Relaxed point defects in MgTlI3 (Pnma)

Each is one defect in a periodic cell, named by the atoms that it adds and removes. Nearby atoms may have rearranged, and its site needn't be the most stable one. Unless it was free, the lattice is the bulk crystal's, which may come from another functional.

One I vacancy (I35Mg12Tl12, charge +1), relaxed in r2SCAN:
59
Lattice="10.2927 0 0 0 12.9925 0 0 0 16.3525" pbc="T T T"
I 6.938 1.085 0.101
I 6.921 5.402 0.167
I 6.922 9.767 0.157
Mg 1.543 1.091 0.468
Mg 1.715 5.407 0.909
Mg 1.706 9.765 0.918
I 10.156 3.155 1.699
I 10.117 7.58 1.707
I 10.148 12.015 1.7
Tl 5.944 3.353 2.885
Tl 5.399 7.59 2.86
Tl 5.944 11.783 2.894
I 2.881 5.322 3.479
I 2.85 9.837 3.501
I 7.999 1.081 4.724
I 7.995 5.453 4.7
I 8.026 9.714 4.714
Tl 0.578 7.569 5.309
Tl 0.255 3.34 5.458
Tl 0.276 11.83 5.461
I 4.898 3.239 6.449
I 4.885 7.583 6.473
I 4.9 11.917 6.453
Mg 6.764 1.083 7.294
Mg 6.771 5.438 7.291
Mg 6.78 9.722 7.296
I 1.734 1.085 8.018
I 1.724 5.417 8.068
I 1.722 9.739 8.066
I 8.496 3.262 8.266
I 8.511 7.577 8.272
I 8.497 11.901 8.274
Mg 3.454 3.253 9.047
Mg 3.453 11.907 9.047
Mg 3.449 7.578 9.071
I 5.33 1.084 9.846
I 5.333 5.418 9.849
I 5.332 9.741 9.852
Tl 9.897 1.085 10.907
Tl 9.882 5.43 11.068
Tl 9.889 9.732 11.069
I 2.274 3.246 11.62
I 2.273 11.918 11.62
I 2.286 7.581 11.658
I 7.408 3.277 12.865
I 7.41 11.886 12.863
I 7.425 7.581 12.953
Tl 4.784 1.088 13.455
Tl 4.721 5.418 13.46
Tl 4.72 9.75 13.457
I 0.129 1.085 14.462
I 0.231 5.397 14.703
I 0.233 9.771 14.705
Mg 8.591 3.267 15.435
Mg 8.592 11.9 15.433
Mg 8.657 7.582 15.505
I 3.411 3.184 16.312
I 3.408 7.59 16.258
I 3.41 11.992 16.34

One I vacancy (I35Mg12Tl12, charge -1), relaxed in r2SCAN:
59
Lattice="10.2927 0 0 0 12.9925 0 0 0 16.3525" pbc="T T T"
I 6.915 1.081 0.108
I 6.965 5.43 0.097
I 6.96 9.73 0.092
Mg 1.686 5.4 0.856
Mg 1.673 9.756 0.854
Mg 2.262 1.066 1.636
I 10.206 3.209 1.694
I 10.105 7.577 1.668
I 10.193 11.949 1.688
Tl 4.892 2.815 2.727
Tl 4.89 12.311 2.718
Tl 5.562 7.614 2.826
I 2.857 5.395 3.446
I 2.806 9.773 3.463
I 8.016 1.094 4.726
I 8.013 5.412 4.718
I 8.064 9.747 4.742
Tl 0.239 3.265 5.308
Tl 0.349 7.562 5.289
Tl 0.265 11.93 5.308
I 4.916 3.231 6.457
I 4.942 7.592 6.461
I 4.925 11.941 6.453
Mg 6.827 1.09 7.274
Mg 6.83 5.409 7.278
Mg 6.84 9.759 7.284
I 1.76 9.754 8.039
I 1.748 1.09 8.078
I 1.759 5.409 8.052
I 8.532 3.256 8.302
I 8.535 7.58 8.322
I 8.531 11.918 8.305
Mg 3.478 3.233 9.036
Mg 3.463 7.583 9.038
Mg 3.475 11.932 9.029
I 5.359 5.417 9.828
I 5.355 9.749 9.828
I 5.384 1.085 9.852
Tl 9.905 5.391 11.036
Tl 9.897 9.775 11.035
Tl 9.936 1.088 11.249
I 2.357 3.264 11.646
I 2.283 7.587 11.612
I 2.36 11.902 11.64
I 7.559 7.574 12.785
I 7.432 3.273 12.894
I 7.437 11.888 12.888
Tl 4.73 1.085 13.494
Tl 4.81 5.456 13.529
Tl 4.817 9.702 13.524
I 0.2 1.081 14.609
I 0.236 5.42 14.648
I 0.228 9.735 14.646
Mg 8.626 7.577 15.428
Mg 8.671 3.216 15.489
Mg 8.669 11.945 15.484
I 3.424 3.344 16.071
I 3.419 11.811 16.059
I 3.402 7.584 16.245

One Mg vacancy (I36Mg11Tl12, charge -2), relaxed in r2SCAN:
59
Lattice="10.2927 0 0 0 12.9925 0 0 0 16.3525" pbc="T T T"
I 6.933 5.486 0.061
I 6.931 9.686 0.071
I 6.907 1.088 0.16
Mg 1.665 5.35 0.862
Mg 1.673 9.821 0.859
I 10.072 3.372 1.675
I 10.128 7.582 1.67
I 10.083 11.809 1.672
Tl 5.312 3.166 2.771
Tl 5.637 7.574 2.834
Tl 5.328 12.004 2.763
I 2.866 5.46 3.47
I 2.89 9.714 3.463
I 2.837 1.079 3.594
I 8.003 1.085 4.715
I 7.978 5.437 4.727
I 7.97 9.729 4.721
Tl 0.519 3.194 5.066
Tl 0.51 11.957 5.06
Tl 0.328 7.588 5.278
I 4.962 3.254 6.49
I 4.954 7.574 6.486
I 4.96 11.909 6.49
Mg 6.87 1.082 7.316
Mg 6.845 5.39 7.322
Mg 6.841 9.767 7.32
I 1.758 5.406 8.025
I 1.757 9.748 8.025
I 1.753 1.083 8.062
I 8.555 3.25 8.333
I 8.553 7.58 8.333
I 8.556 11.905 8.328
Mg 3.46 3.228 9.048
Mg 3.452 7.577 9.036
Mg 3.46 11.928 9.047
I 5.371 1.079 9.891
I 5.345 5.42 9.891
I 5.345 9.736 9.892
Tl 9.852 5.385 11.067
Tl 9.848 9.775 11.063
Tl 9.82 1.085 11.313
I 2.312 3.252 11.646
I 2.226 7.581 11.592
I 2.315 11.908 11.646
I 7.532 7.581 12.808
I 7.368 3.27 12.953
I 7.371 11.898 12.952
Tl 4.718 5.441 13.646
Tl 4.719 9.725 13.65
Tl 4.593 1.089 13.706
I 0.188 1.087 14.615
I 0.244 5.43 14.579
I 0.246 9.743 14.573
Mg 8.675 7.588 15.415
Mg 8.701 3.217 15.496
Mg 8.701 11.951 15.497
I 3.486 11.775 16.149
I 3.482 3.403 16.156
I 3.388 7.584 16.272

One Mg vacancy (I36Mg11Tl12, charge -1, atomic moments summing to 0.7 μB), relaxed in r2SCAN:
59
Lattice="10.2927 0 0 0 12.9925 0 0 0 16.3525" pbc="T T T"
I 6.963 5.451 0.143
I 6.926 1.087 0.181
I 6.971 9.736 0.153
Mg 1.683 5.391 0.862
Mg 1.694 9.794 0.85
I 10.112 3.365 1.688
I 10.135 7.585 1.686
I 10.118 11.818 1.686
Tl 5.272 3.145 2.735
Tl 5.298 11.974 2.729
Tl 5.642 7.562 2.874
I 2.766 1.066 3.451
I 2.894 5.444 3.462
I 2.902 9.713 3.455
I 8.027 1.081 4.707
I 7.978 5.411 4.712
I 7.978 9.741 4.718
Tl 0.442 3.217 5.166
Tl 0.439 11.928 5.161
Tl 0.316 7.576 5.336
I 4.946 3.232 6.472
I 4.952 7.577 6.483
I 4.949 11.922 6.475
Mg 6.857 1.08 7.308
Mg 6.825 5.385 7.311
Mg 6.823 9.769 7.315
I 1.754 5.404 8.033
I 1.753 9.743 8.035
I 1.748 1.079 8.057
I 8.554 3.252 8.309
I 8.552 7.576 8.313
I 8.553 11.902 8.309
Mg 3.471 3.22 9.046
Mg 3.465 7.575 9.041
Mg 3.47 11.931 9.046
I 5.378 1.079 9.898
I 5.352 5.413 9.88
I 5.351 9.743 9.881
Tl 9.89 5.393 11.032
Tl 9.888 9.761 11.032
Tl 9.832 1.083 11.284
I 2.306 3.256 11.642
I 2.244 7.577 11.601
I 2.307 11.907 11.643
I 7.502 7.587 12.86
I 7.366 3.275 12.974
I 7.369 11.905 12.963
Tl 4.602 1.104 13.633
Tl 4.723 5.439 13.603
Tl 4.716 9.762 13.607
I 0.203 1.092 14.623
I 0.235 5.44 14.598
I 0.23 9.743 14.591
Mg 8.667 7.591 15.444
Mg 8.716 3.214 15.5
Mg 8.715 11.964 15.485
I 3.461 3.397 16.147
I 3.461 11.803 16.14
I 3.417 7.601 16.252

One Tl vacancy (I36Mg12Tl11, charge -1), relaxed in r2SCAN:
59
Lattice="10.2927 0 0 0 12.9925 0 0 0 16.3525" pbc="T T T"
I 6.924 1.082 0.105
I 6.925 5.398 0.114
I 6.925 9.756 0.115
Mg 1.713 1.084 0.889
Mg 1.71 5.408 0.901
Mg 1.709 9.752 0.902
I 10.092 3.255 1.704
I 10.085 7.579 1.71
I 10.092 11.911 1.704
Tl 5.536 3.236 2.812
Tl 5.536 11.921 2.816
Tl 5.51 7.58 2.855
I 2.849 1.082 3.493
I 2.846 5.424 3.506
I 2.844 9.735 3.51
I 7.974 1.082 4.733
I 7.981 5.416 4.702
I 7.984 9.742 4.701
Tl 0.369 3.249 5.307
Tl 0.395 7.579 5.319
Tl 0.374 11.91 5.309
I 4.92 3.262 6.467
I 4.93 7.579 6.484
I 4.919 11.896 6.466
Mg 6.776 1.081 7.325
Mg 6.816 5.411 7.288
Mg 6.817 9.746 7.287
I 1.73 1.08 7.979
I 1.741 5.426 8.009
I 1.74 9.729 8.009
I 8.518 3.254 8.287
I 8.517 7.579 8.28
I 8.521 11.902 8.288
Mg 3.43 3.229 9.041
Mg 3.431 11.929 9.045
Mg 3.434 7.579 9.064
I 5.334 5.403 9.843
I 5.336 9.752 9.845
I 5.315 1.08 9.852
Tl 9.827 1.08 11.072
Tl 9.876 5.41 11.097
Tl 9.871 9.747 11.094
I 2.202 3.257 11.566
I 2.204 11.896 11.571
I 2.341 7.579 11.655
I 7.561 3.246 12.845
I 7.563 11.913 12.849
I 7.4 7.574 12.922
Tl 4.797 5.203 13.446
Tl 4.798 9.957 13.441
I 0.267 1.083 14.691
I 0.241 5.43 14.692
I 0.241 9.726 14.694
Mg 8.632 3.216 15.454
Mg 8.634 7.578 15.475
Mg 8.633 11.942 15.459
I 3.404 3.264 16.282
I 3.413 7.58 16.261
I 3.404 11.895 16.283

One interstitial I atom (I37Mg12Tl12, charge +1), relaxed in r2SCAN:
61
Lattice="10.2927 0 0 0 12.9925 0 0 0 16.3525" pbc="T T T"
I 6.88 1.076 0.069
I 6.884 5.431 0.097
I 6.897 9.745 0.111
Mg 1.605 1.076 0.504
Mg 1.678 5.427 0.828
Mg 1.688 9.766 0.828
I 10.096 3.198 1.641
I 10.096 7.601 1.668
I 10.14 11.987 1.656
I 3.44 1.26 2.73
Tl 6.349 3.317 2.832
Tl 5.386 7.56 2.811
Tl 5.963 11.75 2.852
I 2.851 5.335 3.413
I 2.903 9.873 3.41
I 7.886 5.632 4.685
I 7.851 9.566 4.664
I 8.095 1.057 4.773
Tl 0.733 7.592 5.152
I 2.322 1.083 5.323
Tl 0.146 3.677 5.349
Tl 0.129 11.484 5.367
I 5.046 3.306 6.531
I 4.887 7.578 6.526
I 5.025 11.844 6.548
Mg 6.87 1.078 7.341
Mg 6.825 5.47 7.35
Mg 6.822 9.679 7.337
I 1.781 5.405 8.063
I 1.775 9.731 8.074
I 1.721 1.055 8.236
I 8.564 3.279 8.333
I 8.576 7.579 8.285
I 8.554 11.865 8.345
Mg 3.562 3.346 9.11
Mg 3.453 7.571 9.088
Mg 3.554 11.787 9.121
I 5.379 1.075 9.861
I 5.391 5.454 9.92
I 5.39 9.682 9.924
Tl 9.499 1.074 11.106
Tl 9.855 5.417 11.063
Tl 9.846 9.714 11.062
I 2.261 3.211 11.599
I 2.261 11.927 11.613
I 2.253 7.565 11.65
I 7.37 3.271 12.857
I 7.434 7.582 12.868
I 7.38 11.876 12.859
Tl 4.642 1.073 13.384
Tl 4.642 5.462 13.425
Tl 4.649 9.706 13.435
I 0.095 1.083 14.496
I 0.173 5.421 14.646
I 0.18 9.749 14.646
Mg 8.559 3.278 15.416
Mg 8.601 7.587 15.435
Mg 8.572 11.885 15.433
I 3.328 3.288 15.984
I 3.356 11.892 16.026
I 3.372 7.592 16.198

One interstitial I atom (I37Mg12Tl12, charge -1), relaxed in r2SCAN:
61
Lattice="10.2927 0 0 0 12.9925 0 0 0 16.3525" pbc="T T T"
Mg 1.273 1.071 0.909
Mg 1.265 5.438 0.916
Mg 3.19 9.746 1.436
I 9.516 12.126 1.548
I 9.723 3.252 1.619
I 9.504 7.374 1.552
Tl 4.981 3.248 2.74
Tl 6.295 6.722 2.714
Tl 6.279 12.71 2.658
I 5.245 9.715 3.2
I 2.611 1.004 3.431
I 2.597 5.482 3.441
I 1.506 9.751 3.516
I 8.168 1.197 4.962
I 8.221 5.297 5.001
I 8.337 9.728 5.152
Tl 0.664 3.23 5.425
Tl 0.466 7.497 5.649
Tl 0.419 11.997 5.631
I 4.919 3.253 6.509
I 4.948 7.541 6.543
I 4.944 11.934 6.537
Mg 6.809 1.07 7.407
Mg 6.821 5.417 7.424
Mg 6.819 9.739 7.443
I 1.722 1.111 8.144
I 1.719 5.371 8.149
I 1.73 9.745 8.122
I 8.484 3.237 8.468
I 8.472 7.535 8.546
I 8.468 11.95 8.527
Mg 3.432 3.244 9.102
Mg 3.436 7.569 9.062
Mg 3.438 11.911 9.061
I 5.28 1.102 9.901
I 5.279 5.387 9.907
I 5.288 9.743 9.9
Tl 9.719 1.084 11.074
Tl 9.719 5.412 11.076
Tl 9.717 9.747 11.255
I 2.241 7.572 11.641
I 2.244 11.921 11.644
I 2.226 3.25 11.676
I 7.378 3.255 12.632
I 7.303 7.544 12.682
I 7.314 11.958 12.675
Tl 4.494 1.111 13.344
Tl 4.497 5.394 13.352
Tl 4.497 9.748 13.382
I 0.121 1.118 14.537
I 0.113 5.391 14.541
I 0.076 9.749 14.551
Mg 8.502 3.258 15.234
Mg 8.502 7.628 15.249
Mg 8.514 11.882 15.241
I 6.65 1.212 16.018
I 6.643 5.302 16.031
I 6.701 9.765 16.03
I 3.188 7.476 16.221
I 3.201 12.021 16.223
I 3.067 3.259 16.279

One interstitial Mg atom (I36Mg13Tl12, charge +2), loosely relaxed in r2SCAN:
61
Lattice="10.2927 0 0 0 12.9925 0 0 0 16.3525" pbc="T T T"
I 6.934 1.072 0.094
I 6.931 5.422 0.096
I 6.8 9.745 0.133
Mg 1.863 1.262 0.777
Mg 1.865 5.236 0.775
Mg 1.819 9.747 0.81
I 10.147 3.251 1.662
I 10.048 7.547 1.725
I 10.049 11.946 1.726
Mg 8.539 9.748 2.19
Tl 5.288 7.462 2.947
Tl 5.722 3.241 3.002
Tl 5.285 12.026 2.954
I 2.834 1.102 3.432
I 2.842 5.393 3.427
I 2.759 9.744 3.477
I 7.984 1.04 4.698
I 7.978 5.451 4.696
I 8.1 9.743 4.816
Tl 0.296 3.251 5.337
Tl 0.59 7.458 5.485
Tl 0.581 12.025 5.494
I 4.915 3.249 6.464
I 4.922 7.611 6.479
I 4.923 11.877 6.477
Mg 6.817 1.09 7.285
Mg 6.817 5.407 7.284
Mg 6.725 9.743 7.489
I 1.735 1.09 8.077
I 1.733 5.405 8.082
I 1.727 9.742 8.087
I 8.543 3.249 8.267
I 8.519 7.596 8.292
I 8.518 11.892 8.292
Mg 3.487 3.249 9.073
Mg 3.437 7.554 9.078
Mg 3.436 11.932 9.077
I 5.354 1.073 9.856
I 5.356 5.421 9.856
I 5.299 9.743 9.952
Tl 9.845 1.099 11.029
Tl 9.848 5.4 11.038
Tl 9.866 9.743 11.031
I 2.292 3.246 11.631
I 2.277 7.554 11.668
I 2.274 11.941 11.667
I 7.513 3.252 12.849
I 7.436 7.614 12.838
I 7.441 11.876 12.836
Tl 4.802 1.093 13.342
Tl 4.798 5.404 13.346
Tl 4.453 9.752 13.305
I 0.291 1.094 14.642
I 0.289 5.404 14.644
I 0.17 9.743 14.707
Mg 8.642 7.436 15.32
Mg 8.648 12.054 15.316
Mg 8.622 3.248 15.45
I 3.595 3.248 16.145
I 3.407 7.553 16.238
I 3.407 11.941 16.239

One interstitial Mg atom (I36Mg13Tl12, charge +1, atomic moments summing to 0.4 μB), relaxed in r2SCAN:
61
Lattice="10.2927 0 0 0 12.9925 0 0 0 16.3525" pbc="T T T"
I 6.904 1.052 0.021
I 6.896 5.446 0.025
Mg 1.773 1.238 0.834
Mg 1.801 5.268 0.823
Mg 1.616 9.748 0.92
I 10.06 3.272 1.637
I 9.823 7.721 1.711
I 9.852 11.812 1.706
Mg 7.868 9.809 2.361
Tl 5.409 7.634 2.934
Tl 5.375 11.908 2.9
Tl 5.655 3.216 2.986
I 2.787 5.384 3.45
I 2.7 1.135 3.484
I 2.726 9.745 3.529
I 8.032 1.024 4.702
I 7.98 5.45 4.681
I 8.47 9.711 5.076
Tl 0.339 3.263 5.293
Tl 0.664 7.417 5.444
Tl 0.667 12.028 5.467
I 4.961 3.236 6.471
I 4.999 7.621 6.479
I 5.012 11.858 6.468
Mg 6.877 1.081 7.278
Mg 6.867 5.4 7.275
Mg 6.862 9.738 7.462
I 1.791 1.099 8.084
I 1.793 5.384 8.101
I 1.78 9.731 8.082
I 8.571 3.245 8.272
I 8.564 7.538 8.371
I 8.568 11.929 8.375
Mg 3.481 11.915 9.045
Mg 3.516 3.239 9.096
Mg 3.483 7.557 9.06
I 5.388 1.071 9.84
I 5.393 5.406 9.842
I 5.349 9.738 9.917
Tl 9.866 1.118 11.011
Tl 9.864 5.372 11.033
Tl 9.859 9.738 11.029
I 2.317 7.545 11.649
I 2.304 11.939 11.632
I 2.38 3.244 11.686
I 7.519 7.558 12.725
I 7.527 11.934 12.719
I 7.494 3.25 12.832
Tl 4.422 9.755 13.302
Tl 4.803 1.076 13.375
Tl 4.808 5.415 13.382
I 0.24 9.747 14.65
I 0.277 1.095 14.684
I 0.276 5.42 14.69
Mg 8.639 7.513 15.285
Mg 8.648 11.985 15.272
Mg 8.587 3.256 15.436
I 6.82 9.75 16.073
I 3.519 3.243 16.206
I 3.309 7.593 16.339
I 3.3 11.919 16.34

One interstitial Tl atom (I36Mg12Tl13, charge +3), relaxed in r2SCAN:
61
Lattice="10.2927 0 0 0 12.9925 0 0 0 16.3525" pbc="T T T"
I 7.008 1.04 0.057
I 6.978 5.427 0.12
Mg 1.886 5.266 0.733
Mg 1.892 1.322 0.774
Mg 1.786 9.727 0.825
I 10.194 3.3 1.666
I 10.08 7.668 1.733
I 10.135 11.947 1.681
Tl 8.112 10.003 2.603
Tl 5.448 7.356 2.79
Tl 5.251 12.149 2.832
Tl 5.885 3.103 2.873
I 3.039 5.268 3.327
I 2.811 1.117 3.442
I 2.926 9.796 3.405
I 7.852 5.312 4.615
I 8.041 0.895 4.721
Tl 1.395 7.452 5.345
I 8.366 9.167 5.312
Tl 0.232 3.277 5.372
Tl 0.661 11.988 5.555
I 4.819 3.169 6.454
I 4.816 7.622 6.477
I 4.854 11.888 6.46
Mg 6.651 5.28 7.17
Mg 6.778 1.088 7.285
Mg 6.541 9.904 7.579
I 1.657 1.087 8.052
I 1.696 5.391 8.101
I 8.445 7.654 8.101
I 1.694 9.733 8.113
I 8.465 3.271 8.216
I 8.445 11.903 8.329
Mg 3.421 3.244 9.085
Mg 3.406 7.537 9.118
Mg 3.346 11.947 9.099
I 5.29 1.071 9.838
I 5.372 5.441 9.801
I 5.219 9.756 10.008
Tl 9.705 1.158 11.016
Tl 9.828 5.36 11.065
Tl 9.787 9.756 11.063
I 2.26 3.274 11.639
I 2.129 11.993 11.638
I 2.221 7.527 11.671
I 7.51 11.902 12.804
I 7.479 3.287 12.872
I 7.416 7.669 12.925
Tl 4.844 1.082 13.374
Tl 4.786 5.449 13.377
Tl 4.09 9.809 13.361
I 0.35 1.159 14.658
I 0.315 5.411 14.652
I 0.27 9.762 14.684
Mg 8.776 12.071 15.256
Mg 8.728 7.456 15.368
Mg 8.669 3.262 15.451
I 3.631 3.259 16.11
I 3.428 7.568 16.222
I 6.911 9.779 16.324
I 3.409 11.968 16.255

One interstitial Tl atom (I36Mg12Tl13, charge +1), relaxed in r2SCAN:
61
Lattice="10.2927 0 0 0 12.9925 0 0 0 16.3525" pbc="T T T"
I 6.973 1.113 0.04
I 6.976 5.384 0.04
I 6.945 9.741 0.074
Mg 1.917 9.742 0.61
Mg 1.752 1.11 0.848
Mg 1.752 5.386 0.847
I 10.176 7.61 1.64
I 10.166 11.887 1.637
I 10.127 3.247 1.67
Tl 5.735 7.375 2.719
Tl 5.723 12.097 2.691
Tl 5.475 3.242 2.852
I 3.382 9.736 3.065
I 2.842 1.05 3.457
I 2.835 5.423 3.459
Tl 0.387 9.766 4.131
I 7.469 9.745 4.567
I 7.947 1.119 4.711
I 7.977 5.379 4.721
Tl 0.441 3.236 5.153
Tl 0.416 7.018 5.784
Tl 0.366 12.489 5.812
I 4.826 3.256 6.511
I 4.767 7.52 6.514
I 4.765 11.963 6.519
Mg 6.725 1.114 7.291
Mg 6.737 5.384 7.295
Mg 6.596 9.742 7.259
I 1.665 9.748 8.045
I 1.684 1.155 8.241
I 1.674 5.345 8.238
I 8.422 7.612 8.227
I 8.41 11.882 8.24
I 8.466 3.244 8.28
Mg 3.418 7.581 9.104
Mg 3.422 11.907 9.107
Mg 3.525 3.252 9.189
I 5.344 1.073 9.892
I 5.343 5.424 9.892
I 5.3 9.742 9.86
Tl 9.882 9.744 11.03
Tl 9.798 1.089 11.131
Tl 9.797 5.409 11.129
I 2.285 3.25 11.721
I 2.28 7.583 11.666
I 2.286 11.904 11.671
I 7.504 3.249 12.83
I 7.46 7.591 12.826
I 7.454 11.9 12.828
Tl 4.729 1.105 13.422
Tl 4.739 5.394 13.426
Tl 4.724 9.745 13.409
I 0.257 1.074 14.648
I 0.26 5.419 14.648
I 0.244 9.744 14.592
Mg 8.683 3.248 15.411
Mg 8.631 7.586 15.395
Mg 8.625 11.901 15.395
I 3.468 7.493 16.07
I 3.467 11.993 16.068
I 3.46 3.248 16.234

One interstitial Tl atom (I36Mg12Tl13, charge +2, atomic moments summing to 0.7 μB), relaxed in r2SCAN:
61
Lattice="10.2927 0 0 0 12.9925 0 0 0 16.3525" pbc="T T T"
I 6.991 1.057 0.054
I 6.959 5.448 0.093
Mg 1.813 1.258 0.781
Mg 1.819 5.331 0.757
Mg 1.716 9.743 0.83
I 10.151 11.957 1.622
I 10.161 3.31 1.669
I 10.047 7.694 1.705
Tl 7.828 10.156 2.664
Tl 5.468 7.392 2.752
Tl 5.164 12.219 2.776
Tl 5.891 3.163 2.887
I 3.058 5.302 3.323
I 2.929 9.812 3.401
I 2.779 1.167 3.452
I 8.031 0.887 4.709
I 7.892 5.368 4.663
Tl 1.371 7.468 5.341
Tl 0.204 3.273 5.358
I 8.586 9.259 5.439
Tl 0.594 11.953 5.545
I 4.863 3.179 6.462
I 4.893 7.61 6.492
I 4.942 11.821 6.472
Mg 6.721 5.318 7.244
Mg 6.773 1.054 7.286
Mg 6.721 9.789 7.58
I 1.702 1.076 8.039
I 1.705 5.372 8.087
I 1.705 9.72 8.104
I 8.477 3.222 8.222
I 8.427 7.492 8.431
I 8.484 11.932 8.396
Mg 3.423 3.226 9.082
Mg 3.417 7.526 9.104
Mg 3.391 11.919 9.075
I 5.304 1.061 9.836
I 5.326 5.389 9.836
I 5.243 9.743 9.978
Tl 9.765 1.163 11.03
Tl 9.795 5.347 11.061
Tl 9.769 9.747 11.076
I 2.212 7.521 11.647
I 2.183 11.987 11.622
I 2.307 3.249 11.663
I 7.488 7.581 12.812
I 7.522 11.947 12.752
I 7.453 3.27 12.874
Tl 4.158 9.781 13.343
Tl 4.797 1.085 13.38
Tl 4.765 5.439 13.388
I 0.31 1.157 14.637
I 0.302 9.765 14.623
I 0.287 5.421 14.655
Mg 8.734 12.014 15.264
Mg 8.657 3.268 15.445
Mg 8.702 7.528 15.35
I 3.548 3.259 16.14
I 6.884 9.776 16.081
I 3.414 7.595 16.23
I 3.409 11.965 16.226

I in place of one Mg atom (I37Mg11Tl12, charge +1), relaxed in r2SCAN:
60
Lattice="10.2927 0 0 0 12.9925 0 0 0 16.3525" pbc="T T T"
I 6.914 1.046 0.113
I 3.36 3.326 0.125
I 7.012 9.683 0.138
Mg 1.821 9.633 0.737
I 1.734 1.109 1.088
Mg 1.414 5.54 1.068
I 10.006 7.753 1.704
I 10.14 11.841 1.72
I 9.598 3.691 1.827
Tl 5.642 11.741 2.714
Tl 5.37 7.467 2.883
Tl 6.21 3.351 2.952
I 2.885 9.764 3.385
I 2.697 5.391 3.575
I 2.984 1.08 3.674
I 8.007 1.066 4.708
I 7.958 9.756 4.677
I 8.013 5.537 4.834
Tl 0.51 7.623 5.341
Tl 0.296 3.322 5.402
Tl 0.299 11.827 5.495
I 4.931 3.265 6.44
I 4.899 11.956 6.448
I 4.903 7.6 6.483
Mg 6.784 1.109 7.287
Mg 6.802 9.744 7.271
Mg 6.815 5.465 7.364
I 1.742 1.101 8.031
I 1.738 5.422 8.051
I 1.735 9.776 8.072
I 8.512 3.251 8.317
I 8.532 7.628 8.322
I 8.499 11.924 8.28
Mg 3.446 3.259 9.048
Mg 3.445 7.6 9.052
Mg 3.475 11.932 9.054
I 5.354 9.773 9.821
I 5.348 1.107 9.853
I 5.338 5.412 9.853
Tl 9.932 1.085 10.928
Tl 9.876 5.395 11.047
Tl 9.873 9.748 11.032
I 2.281 7.567 11.63
I 2.324 11.921 11.646
I 2.296 3.238 11.65
I 7.532 7.541 12.785
I 7.479 11.934 12.84
I 7.51 3.187 12.887
Tl 4.792 5.433 13.309
Tl 4.722 9.617 13.346
Tl 4.726 0.981 13.446
I 0.223 9.755 14.609
I 0.206 5.408 14.7
I 0.262 1.124 14.766
Mg 8.649 7.574 15.386
Mg 8.58 11.851 15.402
Mg 8.524 3.353 15.521
I 3.646 11.451 15.924
I 3.356 7.37 16.242
I 6.686 5.467 16.3

I in place of one Mg atom (I37Mg11Tl12, charge +3), relaxed in r2SCAN:
60
Lattice="10.2927 0 0 0 12.9925 0 0 0 16.3525" pbc="T T T"
I 3.394 3.285 0.041
I 6.878 1.051 0.087
I 6.744 5.348 0.125
I 6.914 9.761 0.26
Mg 1.712 9.569 0.787
I 1.719 1.046 0.986
Mg 1.497 5.552 0.989
I 9.983 7.666 1.73
I 10.062 11.844 1.706
I 9.777 3.519 1.803
Tl 5.386 7.547 2.901
Tl 5.999 3.299 3.04
Tl 5.897 11.823 3.013
I 2.864 9.822 3.359
I 2.76 5.38 3.506
I 2.883 1.082 3.6
I 8.061 9.722 4.705
I 8.089 1.065 4.751
I 8.056 5.494 4.755
Tl 0.636 7.607 5.342
Tl 0.358 3.355 5.465
Tl 0.391 11.808 5.519
I 4.922 11.935 6.439
I 4.931 3.255 6.457
I 4.942 7.595 6.46
Mg 6.808 1.097 7.297
Mg 6.845 5.451 7.325
Mg 6.85 9.724 7.274
I 1.755 1.096 8.043
I 1.753 5.457 8.119
I 1.762 9.732 8.098
I 8.528 3.268 8.306
I 8.545 7.598 8.314
I 8.526 11.905 8.29
Mg 3.485 11.913 9.034
Mg 3.46 3.275 9.065
Mg 3.531 7.589 9.061
I 5.341 1.099 9.841
I 5.376 9.77 9.832
I 5.372 5.405 9.861
Tl 9.865 1.101 10.865
Tl 9.867 9.74 10.987
Tl 9.84 5.446 11.077
I 2.206 3.266 11.632
I 2.293 11.914 11.627
I 2.396 7.6 11.716
I 7.525 3.22 12.834
I 7.394 11.888 12.841
I 7.178 7.653 12.993
Tl 4.835 1.1 13.332
Tl 4.524 9.776 13.296
Tl 4.717 5.369 13.364
I 0.113 9.727 14.649
I 0.225 1.106 14.705
I 0.101 5.451 14.703
Mg 8.489 11.861 15.409
Mg 8.5 3.29 15.477
Mg 8.517 7.597 15.498
I 3.518 11.562 15.868
I 3.361 7.446 16.188

I in place of one Mg atom (I37Mg11Tl12, charge -1), relaxed in r2SCAN:
60
Lattice="10.2927 0 0 0 12.9925 0 0 0 16.3525" pbc="T T T"
I 6.9 1.083 0.035
Mg 1.879 5.447 0.765
Mg 1.901 9.708 0.767
I 10.152 7.575 1.586
I 9.912 3.907 1.738
I 9.934 11.232 1.742
I 0.085 1.074 1.922
Tl 5.446 3.221 2.737
Tl 5.47 11.945 2.744
Tl 5.663 7.559 2.914
I 2.937 5.449 3.431
I 2.972 9.707 3.424
I 3.343 1.084 3.771
I 8.084 9.717 4.846
I 7.965 1.092 4.872
I 8.104 5.456 4.856
Tl 0.479 7.594 5.318
Tl 0.488 3.166 5.351
Tl 0.443 12.006 5.36
I 4.976 7.581 6.506
I 5.007 3.333 6.571
I 5.002 11.847 6.573
Mg 6.816 1.094 7.406
Mg 6.874 5.424 7.39
Mg 6.864 9.753 7.388
I 1.763 5.411 8.025
I 1.765 9.764 8.026
I 1.793 1.09 8.066
I 8.583 3.254 8.389
I 8.579 7.595 8.388
I 8.581 11.92 8.382
Mg 3.463 7.585 9.041
Mg 3.502 3.271 9.062
Mg 3.503 11.903 9.062
I 5.359 1.089 9.908
I 5.349 5.46 9.909
I 5.348 9.71 9.908
Tl 9.818 5.405 11.054
Tl 9.823 9.765 11.057
Tl 9.818 1.089 11.189
I 2.308 3.25 11.624
I 2.233 7.581 11.573
I 2.312 11.912 11.624
I 7.512 7.581 12.724
I 7.355 3.26 12.781
I 7.353 11.9 12.783
Tl 4.657 5.384 13.488
Tl 4.656 9.777 13.496
Tl 4.493 1.085 13.613
I 0.114 1.073 14.529
I 0.248 5.412 14.537
I 0.249 9.741 14.54
Mg 8.597 3.245 15.287
Mg 8.666 7.575 15.304
Mg 8.594 11.902 15.286
I 3.492 7.573 16.142
I 3.421 3.325 16.173
I 3.431 11.834 16.166
I 6.91 5.474 16.275
I 6.912 9.676 16.282
